Relaxed structures: P-3m1 TiSe2(0001) on F-43m BeTe(100)

15 cells of TiSe2(0001) on 10 of BeTe(100), with [25-70] along [02-1]; the film is strained by +0.7% and −3.1% in the plane and +1.4% along its normal. The learned potential PET-MAD placed the film on the substrate, for up to three pairs of terminations. DFT then relaxed up to 6 Å on each side of the interface, with the rest of the substrate held and the rest of the film rigid, and the same atoms of each slab alone.

The interface (70 Be, 60 Se, 70 Te and 30 Ti atoms), relaxed in r2SCAN+rVV10:
230
Lattice="-3.9915 11.9745 0 -11.9745 -3.9915 0 0 0 43.2" pbc="T T F"
Te -5.982 -0.202 6.941
Te -9.977 0.2 6.943
Te -1.994 0.2 6.943
Te -9.974 3.789 6.941
Te -1.991 3.789 6.941
Te -13.968 4.192 6.943
Te -5.985 4.192 6.943
Te -13.965 7.781 6.941
Te -5.982 7.781 6.941
Te -9.977 8.183 6.943
Be -9.898 -1.996 7.186
Be -13.89 1.995 7.186
Be -5.907 1.995 7.186
Be -9.898 5.987 7.186
Be -5.907 9.978 7.186
Be -11.971 -3.981 8.405
Be -11.971 -0.008 8.408
Be -7.98 0.01 8.405
Be -3.988 -0.008 8.408
Be -11.971 4.002 8.405
Be -7.979 3.984 8.408
Be -3.988 4.002 8.405
Be -11.971 7.975 8.408
Be -7.98 7.993 8.405
Be -3.988 7.975 8.408
Te -11.96 -1.996 9.864
Te -7.998 -1.993 9.855
Te -11.989 1.998 9.855
Te -7.968 1.995 9.864
Te -4.006 1.998 9.855
Te -11.96 5.987 9.864
Te -7.998 5.99 9.855
Te -3.977 5.987 9.864
Te -7.968 9.978 9.864
Te -4.006 9.981 9.855
Be -9.979 -1.996 11.261
Be -5.987 -1.996 11.261
Be -9.979 1.996 11.261
Be -5.987 1.996 11.261
Be -1.996 1.996 11.261
Be -13.97 5.987 11.261
Be -9.979 5.987 11.261
Be -5.987 5.987 11.261
Be -1.996 5.987 11.261
Be -5.987 9.979 11.261
Te -9.979 0 12.672
Te -5.987 0 12.672
Te -1.996 0 12.672
Te -13.97 3.991 12.672
Te -9.979 3.991 12.672
Te -5.987 3.991 12.672
Te -1.996 3.991 12.672
Te -13.97 7.983 12.672
Te -9.979 7.983 12.672
Te -5.987 7.983 12.672
Be -11.975 0 14.084
Be -7.983 0 14.084
Be -3.991 0 14.084
Be 0 0 14.084
Be -11.975 3.991 14.084
Be -7.983 3.991 14.084
Be -3.991 3.991 14.084
Be -11.975 7.983 14.084
Be -7.983 7.983 14.084
Be -3.991 7.983 14.084
Te -11.975 -1.996 15.495
Te -7.983 -1.996 15.495
Te -11.975 1.996 15.495
Te -7.983 1.996 15.495
Te -3.991 1.996 15.495
Te -11.975 5.987 15.495
Te -7.983 5.987 15.495
Te -3.991 5.987 15.495
Te -7.983 9.979 15.495
Te -3.991 9.979 15.495
Be -9.979 -1.996 16.906
Be -5.987 -1.996 16.906
Be -9.979 1.996 16.906
Be -5.987 1.996 16.906
Be -1.996 1.996 16.906
Be -13.97 5.987 16.906
Be -9.979 5.987 16.906
Be -5.987 5.987 16.906
Be -1.996 5.987 16.906
Be -5.987 9.979 16.906
Te -9.979 0 18.317
Te -5.987 0 18.317
Te -1.996 0 18.317
Te -13.97 3.991 18.317
Te -9.979 3.991 18.317
Te -5.987 3.991 18.317
Te -1.996 3.991 18.317
Te -13.97 7.983 18.317
Te -9.979 7.983 18.317
Te -5.987 7.983 18.317
Be -11.974 -3.979 19.735
Be -7.984 -0.013 19.74
Be -3.99 -0.001 19.698
Be -7.984 3.94 19.727
Be -11.975 3.994 19.736
Be -3.991 3.997 19.714
Be -7.982 7.972 19.715
Be -3.991 8.03 19.726
Be -11.976 0 19.751
Be -11.974 7.984 19.752
Te -11.99 2.009 21.144
Te -4.001 1.981 21.082
Te -7.977 5.946 21.071
Te -11.964 5.979 21.147
Te -3.998 6.022 21.069
Te -7.97 9.99 21.079
Te -11.969 -2.003 21.151
Te -7.989 -1.99 21.159
Te -8.005 1.955 21.166
Te -3.969 10.017 21.157
Be -5.963 1.963 22.549
Be -2.03 1.993 22.529
Be -9.932 5.926 22.524
Be -5.986 5.978 22.471
Be -2.046 6.052 22.525
Be -9.937 9.973 22.532
Be -6.005 10.01 22.541
Be -9.984 -1.996 22.621
Be -10.024 1.943 22.613
Be -13.936 6.041 22.615
Te -2.233 4.032 23.835
Te -9.739 7.943 23.846
Te -5.84 3.998 23.874
Te -6.132 7.962 23.852
Te -5.947 -0.029 23.969
Te -2.006 0.02 23.973
Te -13.992 4.031 24
Te -9.974 3.959 23.993
Te -10.074 -0.033 24.07
Te -13.887 8.016 24.075
Be -7.861 3.788 25.012
Be -4.134 8.188 25.018
Be -12.244 -0.119 25.066
Be -11.713 8.108 25.061
Be -3.973 -0.012 25.363
Se -4.162 1.712 26.953
Se -7.937 10.261 26.962
Se -7.191 -0.139 27.144
Se -7.47 3.322 27.121
Se -4.396 5.21 27.055
Se -7.672 6.77 27.056
Se -4.59 8.658 27.119
Se -13.027 -0.417 27.159
Se -0.864 0.123 27.199
Se -10.976 8.364 27.165
Se -9.985 -2.012 27.28
Se -10.267 1.489 27.28
Se -13.389 3.045 27.261
Se -10.605 4.906 27.264
Se -13.709 6.487 27.292
Ti -5.992 -1.742 28.634
Ti -2.93 0.057 28.598
Ti -6.222 1.592 28.616
Ti -3.299 3.51 28.554
Ti -6.429 5.177 28.597
Ti -6.782 8.556 28.56
Ti -9.656 6.66 28.707
Ti -3.443 6.913 28.7
Ti -11.984 -2.115 28.792
Ti -9.139 -0.202 28.82
Ti -12.261 1.405 28.82
Ti -9.455 3.27 28.829
Ti -3.765 10.444 28.767
Ti -12.592 4.853 28.854
Ti -12.908 8.294 28.878
Se -5.01 0.002 30.119
Se -2.155 1.855 30.147
Se -5.291 3.443 30.072
Se -5.583 6.942 30.119
Se -8.756 8.551 30.107
Se -5.89 10.328 30.145
Se -8.425 5.081 30.224
Se -2.401 5.217 30.21
Se -7.901 -1.874 30.298
Se -8.151 1.618 30.265
Se -14.656 4.722 30.308
Se -11.632 6.648 30.335
Se -11.149 -0.308 30.352
Se -11.409 3.162 30.386
Se -14.903 8.199 30.371
Se -9.977 -1.938 33.292
Se -13.17 -0.341 33.292
Se -7.05 -0.075 33.292
Se -0.93 0.191 33.292
Se -10.243 1.521 33.292
Se -4.123 1.787 33.292
Se -13.437 3.118 33.292
Se -7.316 3.384 33.292
Se -10.509 4.981 33.292
Se -4.389 5.247 33.292
Se -13.703 6.577 33.292
Se -7.582 6.843 33.292
Se -10.775 8.44 33.292
Se -4.655 8.706 33.292
Se -7.848 10.303 33.292
Ti -12.013 -2.023 34.831
Ti -5.893 -1.757 34.831
Ti -9.086 -0.161 34.831
Ti -2.966 0.105 34.831
Ti -12.279 1.436 34.831
Ti -6.159 1.702 34.831
Ti -9.352 3.299 34.831
Ti -3.232 3.565 34.831
Ti -12.545 4.895 34.831
Ti -6.425 5.161 34.831
Ti -9.618 6.758 34.831
Ti -3.498 7.024 34.831
Ti -12.812 8.355 34.831
Ti -6.691 8.621 34.831
Ti -3.764 10.483 34.831
Se -7.922 -1.819 36.366
Se -11.115 -0.222 36.366
Se -4.994 0.044 36.366
Se -8.188 1.64 36.366
Se -2.067 1.906 36.366
Se -11.381 3.237 36.366
Se -5.261 3.503 36.366
Se -14.574 4.834 36.366
Se -8.454 5.1 36.366
Se -2.333 5.366 36.366
Se -11.647 6.696 36.366
Se -5.527 6.962 36.366
Se -14.84 8.293 36.366
Se -8.72 8.559 36.366
Se -5.793 10.422 36.366

The strained slab of P-3m1 TiSe2(0001) alone (60 Se and 30 Ti atoms), relaxed in r2SCAN+rVV10:
90
Lattice="-3.9915 11.9745 0 -11.9745 -3.9915 0 0 0 22.4" pbc="T T F"
Se -10.002 -2.009 6.61
Se -7.076 -0.146 6.61
Se -0.955 0.12 6.611
Se -10.269 1.45 6.61
Se -4.148 1.717 6.61
Se -13.462 3.047 6.61
Se -7.342 3.313 6.61
Se -1.222 3.579 6.61
Se -10.534 4.909 6.61
Se -4.415 5.176 6.61
Se -13.727 6.506 6.611
Se -7.607 6.772 6.61
Se -10.8 8.369 6.61
Se -4.68 8.636 6.61
Se -7.873 10.232 6.61
Ti -12.039 -2.065 8.15
Ti -9.11 -0.201 8.148
Ti -2.993 0.062 8.149
Ti -12.305 1.393 8.149
Ti -6.185 1.659 8.149
Ti -9.378 3.259 8.149
Ti -6.449 5.117 8.149
Ti -9.645 6.715 8.149
Ti -3.525 6.981 8.149
Ti -6.718 8.577 8.149
Ti -3.791 10.44 8.149
Ti -5.92 -1.803 8.15
Ti -3.256 3.521 8.151
Ti -12.572 4.852 8.15
Ti -12.841 8.313 8.15
Se -7.947 -1.889 9.681
Se -11.141 -0.293 9.681
Se -5.02 -0.026 9.681
Se -8.213 1.569 9.681
Se -2.094 1.836 9.681
Se -11.406 3.166 9.681
Se -5.287 3.433 9.681
Se -14.599 4.763 9.681
Se -8.479 5.029 9.681
Se -2.359 5.295 9.681
Se -11.672 6.626 9.681
Se -5.553 6.892 9.681
Se -14.866 8.222 9.682
Se -8.745 8.489 9.681
Se -5.818 10.351 9.681
Se -9.986 -1.964 12.672
Se -13.179 -0.367 12.672
Se -7.059 -0.101 12.672
Se -0.938 0.165 12.672
Se -10.252 1.496 12.672
Se -4.131 1.762 12.672
Se -13.445 3.092 12.672
Se -7.325 3.358 12.672
Se -10.518 4.955 12.672
Se -4.397 5.221 12.672
Se -13.711 6.551 12.672
Se -7.591 6.818 12.672
Se -10.784 8.414 12.672
Se -4.664 8.68 12.672
Se -7.857 10.277 12.672
Ti -12.022 -2.049 14.21
Ti -5.901 -1.783 14.21
Ti -9.095 -0.186 14.21
Ti -2.974 0.08 14.21
Ti -12.288 1.41 14.21
Ti -6.167 1.676 14.21
Ti -9.361 3.273 14.21
Ti -3.24 3.539 14.21
Ti -12.554 4.869 14.21
Ti -6.434 5.136 14.21
Ti -9.627 6.732 14.21
Ti -3.506 6.998 14.21
Ti -12.82 8.329 14.21
Ti -6.7 8.595 14.21
Ti -3.772 10.458 14.21
Se -7.93 -1.845 15.745
Se -11.123 -0.248 15.745
Se -5.003 0.018 15.745
Se -8.196 1.615 15.745
Se -2.076 1.881 15.745
Se -11.389 3.211 15.745
Se -5.269 3.477 15.745
Se -14.582 4.808 15.745
Se -8.462 5.074 15.745
Se -2.342 5.34 15.745
Se -11.655 6.67 15.745
Se -5.535 6.937 15.745
Se -14.848 8.267 15.745
Se -8.728 8.533 15.745
Se -5.801 10.396 15.745

The interface (70 Be, 60 Se, 70 Te and 30 Ti atoms), relaxed in r2SCAN+rVV10:
230
Lattice="-3.9915 11.9745 0 -11.9745 -3.9915 0 0 0 46.08" pbc="T T F"
Te -5.982 -0.008 6.737
Te -9.973 3.984 6.737
Te -1.99 3.984 6.737
Te -13.965 7.976 6.737
Te -5.982 7.976 6.737
Be -12.521 0.002 8.502
Be -7.43 0 8.495
Be -4.538 0.002 8.502
Be -11.422 3.992 8.495
Be -8.529 3.994 8.502
Be -3.439 3.992 8.495
Be -15.413 7.983 8.495
Be -12.521 7.985 8.502
Be -7.43 7.983 8.495
Be -4.538 7.985 8.502
Te -11.975 -1.995 9.748
Te -7.982 -1.992 9.75
Te -11.973 1.999 9.75
Te -7.983 1.996 9.748
Te -3.99 1.999 9.75
Te -11.975 5.988 9.748
Te -7.981 5.991 9.75
Te -3.992 5.988 9.748
Te -7.983 9.979 9.748
Te -3.99 9.982 9.75
Be -9.979 -1.969 11.172
Be -13.97 2.022 11.172
Be -9.979 1.972 11.173
Be -5.987 2.022 11.172
Be -1.996 1.972 11.173
Be -13.97 5.963 11.173
Be -9.979 6.014 11.172
Be -5.987 5.963 11.173
Be -9.979 9.955 11.173
Be -5.987 10.005 11.172
Te -9.979 0 12.575
Te -5.987 0 12.575
Te -1.996 0 12.575
Te -13.97 3.991 12.575
Te -9.979 3.991 12.575
Te -5.987 3.991 12.575
Te -1.996 3.991 12.575
Te -13.97 7.983 12.575
Te -9.979 7.983 12.575
Te -5.987 7.983 12.575
Be -11.975 0 13.986
Be -7.983 0 13.986
Be -3.991 0 13.986
Be 0 0 13.986
Be -11.975 3.991 13.986
Be -7.983 3.991 13.986
Be -3.991 3.991 13.986
Be -11.975 7.983 13.986
Be -7.983 7.983 13.986
Be -3.991 7.983 13.986
Te -11.975 -1.996 15.398
Te -7.983 -1.996 15.398
Te -11.975 1.996 15.398
Te -7.983 1.996 15.398
Te -3.991 1.996 15.398
Te -11.975 5.987 15.398
Te -7.983 5.987 15.398
Te -3.991 5.987 15.398
Te -7.983 9.979 15.398
Te -3.991 9.979 15.398
Be -9.979 -1.996 16.809
Be -5.987 -1.996 16.809
Be -9.979 1.996 16.809
Be -5.987 1.996 16.809
Be -1.996 1.996 16.809
Be -13.97 5.987 16.809
Be -9.979 5.987 16.809
Be -5.987 5.987 16.809
Be -1.996 5.987 16.809
Be -5.987 9.979 16.809
Te -9.979 0 18.22
Te -5.987 0 18.22
Te -1.996 0 18.22
Te -13.97 3.991 18.22
Te -9.979 3.991 18.22
Te -5.987 3.991 18.22
Te -1.996 3.991 18.22
Te -13.97 7.983 18.22
Te -9.979 7.983 18.22
Te -5.987 7.983 18.22
Be -11.975 0 19.631
Be -7.983 0 19.631
Be -3.991 0 19.631
Be 0 0 19.631
Be -11.975 3.991 19.631
Be -7.983 3.991 19.631
Be -3.991 3.991 19.631
Be -11.975 7.983 19.631
Be -7.983 7.983 19.631
Be -3.991 7.983 19.631
Te -7.986 -1.996 21.029
Te -11.973 1.995 21.028
Te -3.99 1.996 21.029
Te -11.977 5.987 21.048
Te -7.983 5.986 21.026
Te -3.99 5.988 21.046
Te -7.985 9.979 21.048
Te -3.99 9.98 21.027
Te -11.974 -1.995 21.055
Te -7.981 1.995 21.05
Be -6.016 -1.995 22.443
Be -13.944 1.998 22.442
Be -10.003 1.99 22.444
Be -5.959 1.998 22.446
Be -2.023 1.997 22.45
Be -13.996 5.992 22.446
Be -9.955 5.983 22.438
Be -6.01 5.988 22.438
Be -5.962 9.981 22.438
Be -9.951 -1.995 22.453
Te -9.976 0.001 23.889
Te -5.99 0.002 23.876
Te -1.996 -0.005 23.876
Te -13.967 3.995 23.873
Te -9.975 3.986 23.869
Te -5.979 3.999 23.875
Te -1.998 3.999 23.879
Te -13.969 7.984 23.889
Te -9.985 7.976 23.865
Te -5.98 7.985 23.865
Be -11.98 -3.462 25.148
Be -11.981 -0.523 25.146
Be -3.995 -0.542 25.134
Be -7.975 3.477 25.137
Be -11.967 4.51 25.138
Be -3.989 7.466 25.142
Be -7.984 8.497 25.114
Be -7.978 0.541 25.155
Be -3.99 4.533 25.157
Be -11.969 7.443 25.152
Te -12.029 -1.991 26.887
Te -7.94 2.02 26.889
Te -11.941 5.968 26.889
Te -3.991 6.009 26.893
Te -8.018 9.952 26.863
Se -12.507 0.82 30.238
Se -14.368 3.76 30.232
Se -10.911 4.018 30.233
Se -7.448 4.285 30.231
Se -9.315 7.228 30.239
Se -5.86 7.488 30.238
Se -10.634 -2.098 30.286
Se -7.182 -1.824 30.261
Se -9.05 1.081 30.27
Se -5.585 1.354 30.257
Se -2.129 1.623 30.267
Se -3.99 4.537 30.257
Se -12.78 6.966 30.273
Se -7.711 10.421 30.305
Se -4.259 10.688 30.254
Ti -12.439 -1.201 31.802
Ti -8.976 -0.939 31.82
Ti -5.524 -0.667 31.818
Ti -2.053 -0.399 31.821
Ti -10.841 1.99 31.787
Ti -7.382 2.259 31.787
Ti -3.923 2.518 31.81
Ti -12.701 4.919 31.776
Ti -9.244 5.187 31.768
Ti -5.783 5.454 31.774
Ti -2.324 5.72 31.775
Ti -14.568 7.846 31.816
Ti -11.102 8.115 31.8
Ti -7.646 8.375 31.798
Ti -4.187 8.647 31.78
Se -10.769 -0.032 33.336
Se -7.304 0.233 33.344
Se -3.845 0.495 33.35
Se -0.383 0.76 33.349
Se -12.631 2.885 33.315
Se -9.169 3.158 33.313
Se -5.715 3.424 33.324
Se -2.248 3.693 33.329
Se -14.487 5.8 33.325
Se -11.025 6.069 33.314
Se -7.571 6.335 33.316
Se -4.111 6.609 33.308
Se -12.885 9.002 33.346
Se -9.432 9.263 33.339
Se -5.965 9.527 33.333
Se -10.72 -2.06 36.394
Se -7.261 -1.794 36.394
Se -12.582 0.867 36.394
Se -9.123 1.133 36.394
Se -5.664 1.4 36.394
Se -2.205 1.666 36.394
Se -14.445 3.794 36.394
Se -10.986 4.061 36.394
Se -7.527 4.327 36.394
Se -4.067 4.593 36.394
Se -12.849 6.988 36.394
Se -9.389 7.254 36.394
Se -5.93 7.52 36.394
Se -7.793 10.447 36.394
Se -4.333 10.713 36.394
Ti -12.497 -1.169 37.933
Ti -9.038 -0.903 37.933
Ti -5.579 -0.636 37.933
Ti -2.119 -0.37 37.933
Ti -10.901 2.025 37.933
Ti -7.441 2.291 37.933
Ti -3.982 2.557 37.933
Ti -12.763 4.952 37.933
Ti -9.304 5.218 37.933
Ti -5.845 5.484 37.933
Ti -2.385 5.75 37.933
Ti -14.626 7.879 37.933
Ti -11.167 8.145 37.933
Ti -7.707 8.411 37.933
Ti -4.248 8.677 37.933
Se -8.976 -2.931 39.468
Se -10.839 -0.004 39.468
Se -7.38 0.262 39.468
Se -3.92 0.528 39.468
Se -0.461 0.794 39.468
Se -12.701 2.923 39.468
Se -9.242 3.189 39.468
Se -5.783 3.455 39.468
Se -2.324 3.721 39.468
Se -14.564 5.85 39.468
Se -11.105 6.116 39.468
Se -7.646 6.382 39.468
Se -4.186 6.649 39.468
Se -9.508 9.31 39.468
Se -6.049 9.576 39.468
